Relaxed structures: Hg0.1875Cd0.25Mg0.5625Te/MgTe on CdTe(001)

Each layer is strained to the substrate's lattice, and an alloy is one quasirandom cell.

Bulk Hg0.1875Cd0.25Mg0.5625Te, strained in its (001) plane (4 Cd, 3 Hg, 9 Mg and 16 Te atoms), relaxed in r2SCAN+rVV10:
32
Lattice="9.232 0 0 0 9.232 0 0 0 12.8625" pbc="T T T"
Hg 0.003 0.011 0.783
Cd 4.611 0.009 0.775
Mg 0 4.616 0.807
Mg 4.613 4.615 0.803
Te 2.315 0.02 2.429
Te 6.916 0.008 2.413
Te 2.308 4.569 2.383
Te 6.92 4.616 2.37
Mg 2.311 2.309 4.028
Cd 6.913 2.323 4.039
Hg 2.311 6.902 4.017
Cd 6.921 6.917 4.018
Te 0.025 2.348 5.627
Te 4.583 2.308 5.654
Te 4.626 6.921 5.674
Te 9.228 6.902 5.655
Mg 4.614 0.002 7.234
Mg 4.611 4.613 7.238
Hg 0.012 0.015 7.256
Mg 0.013 4.616 7.259
Te 2.314 4.616 8.847
Te 6.923 4.58 8.812
Te 2.353 0.001 8.883
Te 6.891 0.018 8.856
Mg 6.923 2.31 10.45
Mg 2.307 6.918 10.443
Cd 6.92 6.904 10.444
Mg 2.308 2.313 10.451
Te 4.617 2.344 12.029
Te 9.231 2.353 12.021
Te 0.022 6.892 12.047
Te 4.586 6.895 12.056

A superlattice of the two layers (7 Cd, 5 Hg, 36 Mg and 48 Te atoms), relaxed in r2SCAN:
96
Lattice="9.232 0 0 0 9.232 0 0 0 38.368" pbc="T T T"
Hg 0.006 0.009 0.772
Cd 4.612 0.003 0.765
Mg 0.005 4.621 0.804
Mg 4.612 4.619 0.791
Te 2.317 0.021 2.429
Te 6.917 0.004 2.413
Te 2.313 4.567 2.374
Te 6.92 4.616 2.359
Mg 2.314 2.313 4.025
Cd 6.915 2.325 4.037
Hg 2.313 6.898 4.02
Cd 6.919 6.911 4.024
Te 0.031 2.352 5.627
Te 4.58 2.309 5.655
Te 4.625 6.914 5.69
Te 9.228 6.891 5.665
Mg 4.608 0.006 7.233
Mg 4.605 4.602 7.25
Hg 0.011 0.015 7.259
Mg 0.012 4.607 7.272
Te 6.92 4.575 8.815
Te 2.355 0.005 8.889
Te 6.884 0.025 8.859
Te 2.312 4.616 8.851
Mg 2.306 6.917 10.439
Cd 6.917 6.904 10.446
Mg 2.311 2.32 10.451
Mg 6.922 2.313 10.459
Te 0.003 2.36 12.021
Te 4.614 2.35 12.033
Te 0.026 6.888 12.05
Te 4.579 6.889 12.061
Hg 0.008 0.014 13.647
Cd 4.608 0.01 13.639
Mg 0.004 4.616 13.678
Mg 4.609 4.613 13.677
Te 6.922 4.615 15.235
Te 2.315 0.032 15.308
Te 6.917 0.006 15.281
Te 2.306 4.571 15.259
Mg 2.303 2.32 16.913
Cd 6.921 2.324 16.913
Hg 2.307 6.907 16.896
Cd 6.925 6.913 16.894
Te 0.027 2.312 18.528
Te 4.583 2.31 18.528
Te 4.626 6.918 18.556
Te 9.223 6.919 18.555
Mg 0.002 0.007 20.111
Mg 4.613 0.007 20.11
Mg 0.001 4.606 20.118
Mg 4.613 4.606 20.119
Te 2.307 0.001 21.697
Te 6.924 0.002 21.69
Te 2.307 4.615 21.704
Te 6.924 4.612 21.698
Mg 2.308 2.306 23.284
Mg 6.924 2.306 23.283
Mg 2.308 6.925 23.282
Mg 6.924 6.924 23.276
Te -0.001 2.307 24.867
Te 4.616 2.307 24.867
Te 4.617 6.924 24.864
Te 9.23 6.924 24.864
Mg 0 4.616 26.45
Mg 4.616 4.617 26.449
Mg 0 9.231 26.45
Mg 4.616 9.231 26.45
Te 2.308 0 28.034
Te 6.924 0 28.034
Te 2.308 4.616 28.034
Te 6.924 4.616 28.035
Mg 2.308 2.308 29.619
Mg 6.924 2.308 29.619
Mg 2.308 6.925 29.619
Mg 6.924 6.925 29.619
Te 0 2.306 31.203
Te 4.616 2.306 31.204
Te 0 6.927 31.202
Te 4.616 6.927 31.203
Mg 0 0 32.792
Mg 4.617 0 32.792
Mg 0 4.617 32.782
Mg 4.617 4.617 32.782
Te 2.308 0 34.375
Te 6.925 -0.001 34.378
Te 2.308 4.619 34.364
Te 6.925 4.619 34.366
Mg 2.31 2.313 35.949
Mg 6.923 2.312 35.951
Mg 2.309 6.923 35.954
Mg 6.924 6.923 35.959
Te 4.616 2.345 37.527
Te 0.002 2.359 37.523
Te 0.003 6.885 37.532
Te 4.614 6.891 37.533
